Relaxed point defects in CoPAs (P21/c)

Each is one defect in a periodic cell, named by the atoms that it adds and removes. Nearby atoms may have rearranged, and its site needn't be the most stable one. Unless it was free, the lattice is the bulk crystal's, which may come from another functional.

As in place of one Co atom (As25Co23P24, charge +4), relaxed in r2SCAN:
72
Lattice="1.025 0 10.4349 8.0574 -5.6781 -5.2987 8.0574 5.6781 -5.2987" pbc="T T T"
P 10.817 0.766 -7.043
Co 12.852 -0.041 -6.867
Co 10.164 -2.879 -6.411
Co 10.17 2.785 -6.411
P 12.21 -2.056 -6.246
As 14.974 -0.754 -6.071
As 9.278 -0.707 -6.037
As 12.58 0.736 -4.615
P 9.653 -3.375 -4.401
P 9.664 2.051 -4.416
Co 11.688 -2.767 -4.226
Co 11.68 2.896 -4.225
Co 9.005 0.06 -3.791
Co 14.723 0.052 -3.84
P 11.05 -0.741 -3.607
As 8.06 -2.079 -3.365
As 8.042 3.342 -3.379
As 11.382 -3.557 -1.967
As 11.39 2.095 -1.985
As 5.676 -3.554 -1.932
As 5.651 2.12 -1.94
P 8.471 0.747 -1.766
P 14.162 0.76 -1.843
Co 16.233 -0.067 -1.692
P 2.785 0.808 -1.715
Co 10.499 -0.054 -1.606
P 8.513 -4.895 -1.505
Co 4.772 -0.052 -1.55
Co 7.835 2.775 -1.159
Co 7.833 -2.876 -1.141
P 9.867 -2.063 -0.981
P 9.883 3.585 -0.992
P 4.161 -2.082 -0.934
As 6.929 -0.72 -0.764
As 12.643 -0.734 -0.845
As 15.75 0.763 0.451
As 10.211 0.726 0.625
As 4.522 0.749 0.686
P 7.298 2.065 0.848
P 12.997 2.068 0.783
P 7.293 -3.589 0.862
Co 9.324 -2.769 1.025
Co 9.32 2.884 0.993
Co 12.362 0.062 1.392
Co 6.665 0.055 1.461
P 8.695 -0.756 1.636
P 14.381 -0.764 1.554
As 0.809 0.117 1.59
P 8.678 4.894 1.578
As 11.485 -2.094 1.777
P 3.185 -0.803 1.801
As 5.778 3.567 1.839
As 11.457 3.557 1.76
As 5.782 -2.106 1.858
As 9.03 2.096 3.235
As 9.033 -3.538 3.252
P 6.13 0.768 3.463
Co 8.154 -0.053 3.638
Co 2.491 -0.063 3.713
Co 5.474 -2.891 4.085
Co 5.478 2.779 4.074
P 7.507 3.582 4.214
P 7.512 -2.064 4.252
As 4.633 -0.738 4.481
As 7.862 0.718 5.864
As 2.161 0.756 5.975
P 4.939 2.087 6.087
Co 6.971 2.896 6.235
Co 6.951 -2.761 6.252
Co 4.291 0.061 6.698
P 6.325 -0.761 6.889
As 2.235 -0.801 9.341

As in place of one Co atom (As25Co23P24, charge +3, atomic moments summing to 0.8 μB), relaxed in r2SCAN:
72
Lattice="1.025 0 10.4349 8.0574 -5.6781 -5.2987 8.0574 5.6781 -5.2987" pbc="T T T"
P 10.815 0.765 -7.038
Co 12.85 -0.045 -6.864
Co 10.163 -2.89 -6.413
Co 10.172 2.782 -6.417
P 12.209 -2.062 -6.247
As 14.978 -0.751 -6.07
As 9.281 -0.712 -6.038
As 12.576 0.741 -4.616
P 9.656 -3.39 -4.4
P 9.659 2.062 -4.415
Co 11.691 -2.767 -4.228
Co 11.678 2.903 -4.219
Co 9.004 0.06 -3.79
Co 14.717 0.054 -3.844
P 11.05 -0.741 -3.611
As 8.067 -2.083 -3.372
As 8.052 3.363 -3.371
As 11.381 -3.556 -1.971
As 11.387 2.1 -1.985
As 5.675 -3.555 -1.934
As 5.654 2.116 -1.94
P 8.47 0.744 -1.767
P 14.153 0.762 -1.848
Co 16.202 -0.059 -1.699
P 2.765 0.782 -1.733
Co 4.772 -0.055 -1.552
Co 10.499 -0.055 -1.608
P 8.507 -4.898 -1.533
Co 7.837 2.771 -1.156
Co 7.832 -2.877 -1.14
P 9.867 -2.065 -0.982
P 9.882 3.587 -0.986
P 4.154 -2.085 -0.939
As 6.928 -0.724 -0.766
As 12.64 -0.732 -0.843
As 15.746 0.76 0.45
As 10.214 0.73 0.628
As 4.522 0.747 0.679
P 12.99 2.079 0.783
P 7.294 -3.592 0.857
P 7.298 2.07 0.85
Co 9.326 -2.77 1.024
Co 9.323 2.891 1
Co 12.359 0.059 1.396
As 0.813 0.089 1.541
Co 6.667 0.058 1.461
P 8.696 -0.753 1.634
P 14.378 -0.761 1.556
P 8.684 4.904 1.599
As 11.487 -2.1 1.778
P 3.192 -0.797 1.809
As 5.781 3.57 1.84
As 11.468 3.562 1.77
As 5.785 -2.107 1.86
As 9.029 -3.545 3.249
As 9.032 2.105 3.238
P 6.131 0.768 3.461
Co 8.155 -0.052 3.639
Co 2.489 -0.061 3.718
Co 5.479 -2.891 4.08
Co 5.479 2.781 4.074
P 7.514 -2.066 4.25
P 7.506 3.588 4.218
As 4.639 -0.739 4.479
As 7.864 0.72 5.867
As 2.166 0.751 5.98
P 4.945 2.084 6.085
Co 6.973 2.898 6.238
Co 6.954 -2.764 6.25
Co 4.307 0.06 6.685
P 6.332 -0.758 6.882
As 2.223 -0.782 9.425

As in place of one Co atom (As25Co23P24, charge +1, atomic moments summing to 0.9 μB), loosely relaxed in r2SCAN:
72
Lattice="1.025 0 10.4349 8.0574 -5.6781 -5.2987 8.0574 5.6781 -5.2987" pbc="T T T"
P 10.815 0.766 -7.043
Co 12.847 -0.052 -6.873
Co 10.164 -2.887 -6.448
Co 10.162 2.776 -6.443
P 12.207 -2.07 -6.249
As 9.283 -0.715 -6.051
As 15 -0.731 -6.099
As 12.561 0.742 -4.625
P 9.646 -3.405 -4.441
P 9.649 2.064 -4.427
Co 11.681 -2.774 -4.227
Co 11.664 2.908 -4.213
Co 14.703 0.053 -3.867
Co 9 0.054 -3.8
P 11.041 -0.747 -3.616
As 8.073 -2.096 -3.393
As 8.053 3.378 -3.384
As 11.377 -3.57 -1.961
As 11.378 2.113 -1.983
As 5.673 -3.56 -1.937
P 14.135 0.761 -1.868
As 5.655 2.11 -1.936
P 8.461 0.745 -1.778
P 2.74 0.762 -1.755
Co 16.153 -0.058 -1.727
P 8.545 -4.922 -1.637
Co 10.489 -0.056 -1.614
Co 4.766 -0.064 -1.544
Co 7.833 -2.89 -1.159
Co 7.836 2.769 -1.166
P 9.86 -2.072 -0.988
P 9.885 3.604 -0.97
P 4.139 -2.092 -0.94
As 12.628 -0.733 -0.856
As 6.925 -0.733 -0.778
As 15.738 0.75 0.432
As 10.206 0.731 0.625
As 4.492 0.726 0.693
P 7.286 -3.595 0.832
P 7.288 2.072 0.839
P 12.985 2.081 0.773
Co 9.318 -2.773 1.022
Co 9.315 2.889 1.005
As 0.834 0.05 1.389
Co 12.353 0.053 1.385
Co 6.657 0.057 1.454
P 8.687 -0.754 1.625
P 14.375 -0.767 1.551
P 8.68 4.909 1.607
As 5.769 -2.108 1.841
As 11.483 -2.107 1.76
P 3.1 -0.777 1.837
As 5.774 3.567 1.827
As 11.47 3.566 1.769
As 9.013 -3.554 3.236
As 9.024 2.111 3.235
P 6.13 0.763 3.458
Co 8.156 -0.054 3.632
Co 2.533 -0.057 3.828
Co 5.48 -2.892 4.067
Co 5.471 2.779 4.067
P 7.511 -2.071 4.241
P 7.492 3.589 4.212
As 4.661 -0.74 4.488
As 7.864 0.713 5.866
As 2.168 0.749 6.003
P 4.944 2.075 6.076
Co 6.955 -2.774 6.245
Co 6.966 2.887 6.233
Co 4.323 0.057 6.685
P 6.331 -0.762 6.873
As 2.19 -0.768 9.459

P in place of one Co atom (As24Co23P25, charge +2), relaxed in r2SCAN:
72
Lattice="1.025 0 10.4349 8.0574 -5.6781 -5.2987 8.0574 5.6781 -5.2987" pbc="T T T"
P 10.809 0.76 -7.038
Co 12.841 -0.054 -6.87
Co 10.153 -2.906 -6.415
Co 10.167 2.779 -6.422
P 12.2 -2.073 -6.251
As 14.986 -0.74 -6.099
As 9.275 -0.722 -6.042
As 12.564 0.74 -4.624
P 9.639 -3.462 -4.4
P 9.633 2.082 -4.413
Co 11.674 -2.775 -4.234
Co 11.663 2.912 -4.222
Co 14.712 0.052 -3.863
Co 8.997 0.061 -3.797
P 11.038 -0.745 -3.622
As 8.076 -2.097 -3.397
As 8.064 3.444 -3.374
As 11.371 -3.561 -1.98
As 11.378 2.103 -1.989
As 5.667 -3.561 -1.941
P 14.148 0.759 -1.866
As 5.654 2.11 -1.948
P 8.462 0.747 -1.78
P 8.493 -4.912 -1.677
Co 16.187 -0.058 -1.709
P 2.742 0.755 -1.744
Co 4.768 -0.061 -1.557
Co 10.493 -0.055 -1.615
Co 7.828 -2.882 -1.163
Co 7.831 2.769 -1.166
P 9.859 -2.069 -0.995
P 9.874 3.59 -0.987
P 4.143 -2.088 -0.95
As 12.636 -0.734 -0.853
As 6.925 -0.73 -0.778
As 15.794 0.748 0.459
As 10.212 0.727 0.625
As 4.501 0.738 0.673
P 7.291 -3.6 0.828
P 7.289 2.07 0.839
P 12.988 2.078 0.775
Co 9.322 -2.779 1.008
Co 9.319 2.888 1.001
Co 12.359 0.051 1.39
P 0.78 0.098 1.488
Co 6.658 0.055 1.45
P 8.69 -0.757 1.624
P 14.383 -0.764 1.554
P 8.688 4.906 1.605
As 5.78 -2.113 1.842
As 11.484 -2.11 1.775
P 3.135 -0.788 1.807
As 5.773 3.569 1.827
As 11.469 3.562 1.777
As 9.023 -3.553 3.235
As 9.031 2.108 3.237
P 6.127 0.763 3.452
Co 8.15 -0.056 3.63
Co 2.482 -0.061 3.728
Co 5.478 -2.899 4.066
Co 5.475 2.778 4.065
P 7.51 -2.073 4.239
P 7.502 3.589 4.213
As 4.64 -0.747 4.468
As 7.861 0.719 5.864
As 2.17 0.74 5.971
P 4.944 2.079 6.077
Co 6.958 -2.774 6.243
Co 6.973 2.894 6.232
Co 4.31 0.055 6.677
P 6.334 -0.763 6.872
As 2.216 -0.76 9.543

P in place of one Co atom (As24Co23P25, charge +4), loosely relaxed in r2SCAN:
72
Lattice="1.025 0 10.4349 8.0574 -5.6781 -5.2987 8.0574 5.6781 -5.2987" pbc="T T T"
P 10.817 0.763 -7.04
Co 12.851 -0.044 -6.861
Co 10.158 -2.893 -6.401
Co 10.166 2.784 -6.412
P 12.205 -2.061 -6.242
As 14.977 -0.75 -6.081
As 9.276 -0.713 -6.034
As 12.574 0.739 -4.609
P 9.646 -3.435 -4.384
P 9.649 2.065 -4.412
Co 11.68 -2.775 -4.224
Co 11.666 2.906 -4.223
Co 9.005 0.064 -3.793
Co 14.724 0.053 -3.844
P 11.045 -0.746 -3.607
As 8.071 -2.086 -3.372
As 8.056 3.407 -3.384
As 11.381 -3.559 -1.961
As 11.39 2.096 -1.982
As 5.674 -3.555 -1.926
As 5.655 2.118 -1.94
P 8.471 0.754 -1.772
P 14.163 0.76 -1.848
Co 16.23 -0.065 -1.683
P 2.783 0.801 -1.719
P 8.509 -4.899 -1.575
Co 4.771 -0.054 -1.55
Co 10.5 -0.052 -1.604
Co 7.837 2.782 -1.164
Co 7.835 -2.877 -1.149
P 9.867 -2.061 -0.981
P 9.884 3.59 -0.99
P 4.158 -2.082 -0.934
As 6.931 -0.719 -0.77
As 12.647 -0.734 -0.848
As 15.819 0.758 0.48
As 10.213 0.725 0.626
As 4.507 0.744 0.685
P 7.297 2.063 0.841
P 13.008 2.063 0.782
P 7.293 -3.59 0.854
Co 9.323 -2.772 1.023
Co 9.318 2.883 0.995
Co 12.374 0.06 1.389
Co 6.659 0.053 1.456
P 8.693 -0.758 1.635
P 14.398 -0.762 1.563
P 0.793 0.164 1.628
P 8.683 4.895 1.582
As 5.776 -2.104 1.847
As 11.489 -2.097 1.781
P 3.13 -0.791 1.791
As 5.775 3.566 1.833
As 11.459 3.556 1.758
As 9.029 2.094 3.237
As 9.03 -3.539 3.253
P 6.131 0.766 3.46
Co 8.153 -0.056 3.638
Co 2.488 -0.06 3.717
Co 5.476 -2.893 4.083
Co 5.478 2.777 4.074
P 7.506 3.582 4.218
P 7.512 -2.066 4.252
As 4.636 -0.74 4.474
As 7.866 0.722 5.865
As 2.163 0.756 5.977
P 4.944 2.084 6.09
Co 6.977 2.898 6.241
Co 6.963 -2.767 6.255
Co 4.293 0.058 6.69
P 6.329 -0.765 6.888
As 2.232 -0.801 9.354

P in place of one Co atom (As24Co23P25, charge +3, atomic moments summing to 0.8 μB), relaxed in r2SCAN:
72
Lattice="1.025 0 10.4349 8.0574 -5.6781 -5.2987 8.0574 5.6781 -5.2987" pbc="T T T"
P 10.808 0.76 -7.045
Co 12.842 -0.05 -6.869
Co 10.153 -2.904 -6.414
Co 10.165 2.782 -6.421
P 12.198 -2.07 -6.251
As 14.977 -0.747 -6.092
As 9.274 -0.72 -6.043
As 12.565 0.736 -4.621
P 9.636 -3.447 -4.399
P 9.64 2.071 -4.417
Co 11.672 -2.78 -4.233
Co 11.662 2.907 -4.227
Co 14.715 0.051 -3.858
Co 8.997 0.06 -3.799
P 11.039 -0.749 -3.618
As 8.069 -2.091 -3.388
As 8.056 3.419 -3.383
As 11.373 -3.562 -1.975
As 11.382 2.098 -1.991
As 5.667 -3.559 -1.939
P 14.15 0.758 -1.863
As 5.652 2.113 -1.949
P 8.464 0.749 -1.779
Co 16.202 -0.061 -1.698
P 2.761 0.774 -1.737
P 8.498 -4.909 -1.63
Co 4.769 -0.06 -1.559
Co 10.493 -0.056 -1.615
Co 7.83 -2.883 -1.162
Co 7.832 2.776 -1.169
P 9.862 -2.067 -0.992
P 9.879 3.588 -0.991
P 4.148 -2.086 -0.946
As 12.637 -0.735 -0.854
As 6.926 -0.727 -0.778
As 15.796 0.751 0.464
As 10.209 0.726 0.621
As 4.502 0.738 0.672
P 7.29 -3.599 0.836
P 7.29 2.066 0.835
P 12.992 2.073 0.774
Co 9.32 -2.778 1.01
Co 9.316 2.886 0.995
Co 6.657 0.052 1.449
Co 12.362 0.055 1.386
P 8.689 -0.759 1.625
P 14.384 -0.764 1.555
P 0.769 0.133 1.554
P 8.684 4.901 1.593
As 5.777 -2.112 1.841
As 11.484 -2.105 1.773
P 3.138 -0.793 1.796
As 5.771 3.564 1.825
As 11.465 3.557 1.765
As 9.024 -3.549 3.237
As 9.028 2.101 3.232
P 6.126 0.764 3.452
Co 8.15 -0.057 3.63
Co 2.483 -0.064 3.717
Co 5.477 -2.898 4.069
Co 5.473 2.777 4.066
P 7.509 -2.071 4.24
P 7.5 3.584 4.209
As 4.637 -0.745 4.468
As 7.86 0.72 5.859
As 2.168 0.744 5.971
P 4.943 2.08 6.079
Co 6.958 -2.772 6.243
Co 6.973 2.898 6.231
Co 4.302 0.054 6.679
P 6.331 -0.764 6.875
As 2.219 -0.779 9.455

One interstitial Co atom (As64Co65P64, charge +3), relaxed in r2SCAN:
193
Lattice="8.0574 11.3563 -5.2987 -8.0574 11.3563 5.2987 14.7956 0 5.0821" pbc="T T T"
Co 8.996 11.413 -3.801
P 11.032 10.6 -3.628
As 8.111 9.248 -3.424
As 5.663 7.795 -1.962
As 11.367 13.46 -2.02
As 5.665 13.471 -1.947
P 8.455 12.115 -1.794
P 14.16 12.107 -1.844
P 2.735 6.439 -1.743
Co 16.2 11.307 -1.671
P 2.746 12.119 -1.731
P 2.774 17.796 -1.687
Co 4.778 5.625 -1.578
Co 4.78 11.306 -1.566
Co 10.488 11.302 -1.623
Co 4.794 16.982 -1.555
Co 7.825 8.47 -1.192
Co 13.535 8.463 -1.227
Co 7.819 14.137 -1.177
Co 13.518 14.126 -1.22
Co 2.108 2.787 -1.122
Co 2.111 8.465 -1.118
P 15.568 9.278 -1.058
Co 2.114 14.146 -1.116
Co 2.117 19.822 -1.118
P 4.141 3.599 -0.959
P 4.141 9.282 -0.965
P 9.859 9.279 -1.011
P 9.838 14.946 -1.018
As 18.356 10.642 -0.894
P 4.153 14.956 -0.943
As 6.937 4.949 -0.835
As 6.936 10.637 -0.803
As 12.643 10.626 -0.846
As 6.942 16.306 -0.785
As 1.219 4.954 -0.743
As 1.225 10.635 -0.737
As 1.23 16.311 -0.725
As 21.635 12.083 0.515
As 4.463 6.407 0.632
As 10.207 6.408 0.624
As 10.208 12.081 0.616
As 15.921 12.068 0.573
As 10.196 17.777 0.616
As 4.493 12.089 0.672
P 18.716 13.437 0.729
As 4.5 17.764 0.69
P 7.279 7.782 0.779
P 13.001 7.755 0.78
P 7.283 13.439 0.832
P 12.993 13.404 0.785
P 7.283 19.118 0.838
P 1.573 2.079 0.882
P 1.569 7.762 0.884
Co 15.033 8.571 0.949
P 1.578 13.438 0.892
P 1.577 19.118 0.892
Co 3.607 8.579 1.048
Co 9.314 8.574 1
Co 15.021 14.227 0.959
Co 9.318 14.251 0.998
Co 3.606 2.898 1.053
Co 3.611 14.254 1.059
Co 3.609 19.933 1.057
Co 18.08 11.415 1.344
Co 6.644 5.735 1.395
Co 12.358 5.733 1.401
Co 6.652 11.415 1.449
Co 12.363 11.398 1.397
Co 12.318 17.077 1.435
Co 0.943 5.735 1.503
P 20.115 10.601 1.51
Co 0.942 11.414 1.504
Co 0.945 17.091 1.502
Co 6.657 17.089 1.451
P 8.685 4.918 1.607
P 14.396 4.92 1.567
P 8.69 10.607 1.612
P 14.399 10.59 1.568
P 14.282 16.163 1.587
P 8.688 16.276 1.617
P 2.968 4.917 1.657
As 17.189 9.245 1.724
P 2.971 10.605 1.663
As 17.189 14.915 1.732
P 2.979 16.277 1.676
As 5.754 3.561 1.827
As 11.476 3.564 1.778
As 11.481 9.239 1.775
As 5.748 9.266 1.787
As 5.768 14.923 1.834
As 11.462 14.889 1.78
As 5.764 20.602 1.833
As 0.055 3.561 1.88
As 0.064 9.25 1.891
As 0.056 14.922 1.884
As 9.028 2.114 3.243
P 6.211 6.636 3.193
As 9.059 7.833 3.237
As 14.749 7.794 3.187
As 9.037 13.479 3.244
As 14.759 13.46 3.206
As 9.031 19.149 3.247
As 14.758 19.153 3.217
As 3.289 7.803 3.273
As -2.393 13.472 3.35
As 3.321 13.477 3.299
As 3.323 19.15 3.297
P 11.826 6.45 3.404
As -2.378 7.798 3.367
P 11.832 12.118 3.402
P 11.821 17.803 3.427
P 0.393 6.437 3.508
P 0.398 12.119 3.507
P 6.119 12.126 3.45
P 0.402 17.801 3.497
P 6.116 17.794 3.46
Co 8.13 5.64 3.635
Co 13.852 5.626 3.577
Co 8.15 11.311 3.627
Co 13.864 11.303 3.574
P -5.312 12.122 3.566
Co 8.152 16.982 3.626
Co 13.875 16.978 3.567
Co 2.43 5.624 3.67
Co -3.279 11.307 3.733
Co 2.436 11.305 3.679
Co 2.433 16.983 3.681
Co 11.186 2.784 4.021
Co 11.201 8.472 4.026
Co 11.198 14.144 4.018
Co 11.191 19.829 4.028
Co -0.231 8.467 4.128
Co 5.476 8.47 4.063
Co -0.235 14.141 4.123
Co 5.481 14.142 4.072
P 7.504 3.582 4.246
P 13.225 3.598 4.189
P 7.53 9.314 4.232
P 13.239 9.283 4.187
P 13.237 14.95 4.199
P 7.515 14.959 4.242
P 13.228 20.64 4.194
P 1.791 9.29 4.297
P 1.798 14.958 4.296
As 10.318 4.943 4.407
P -3.902 9.283 4.357
As 10.317 10.642 4.4
As 4.583 10.658 4.443
As 10.306 16.311 4.405
As 4.468 4.841 4.526
As -1.122 10.637 4.505
As 4.591 16.312 4.454
As -6.831 10.637 4.562
Co 6.119 6.331 5.24
As 13.594 6.409 5.816
As 8.197 6.535 5.835
As 13.583 12.084 5.814
As 13.581 17.758 5.816
As 2.143 12.09 5.92
As 7.871 12.087 5.867
As 7.862 17.759 5.869
As -3.565 12.085 5.972
P 10.659 13.44 6.026
P 10.653 19.118 6.03
P 10.714 7.798 6.055
P 4.883 7.853 6.12
P -0.773 13.439 6.129
P 4.941 13.441 6.079
Co 12.693 2.893 6.196
Co 6.979 8.563 6.235
Co 12.715 8.583 6.2
Co 6.976 14.249 6.249
Co 12.694 14.25 6.194
Co 12.693 19.932 6.191
Co 1.256 8.584 6.303
Co 1.259 14.254 6.306
Co 10.023 11.415 6.639
Co 10.021 17.09 6.638
Co 10.074 5.739 6.669
Co -1.41 11.415 6.746
Co 4.306 11.413 6.694
P 12.099 4.917 6.828
P 12.067 10.608 6.813
P 12.054 16.273 6.8
P 0.62 10.608 6.917
P 6.351 10.608 6.872
As 9.134 14.923 7.02
As 3.351 9.302 7.126
As 9.158 9.261 7.05
As 6.688 13.473 8.489
P 3.769 12.121 8.705
Co 5.804 11.302 8.87
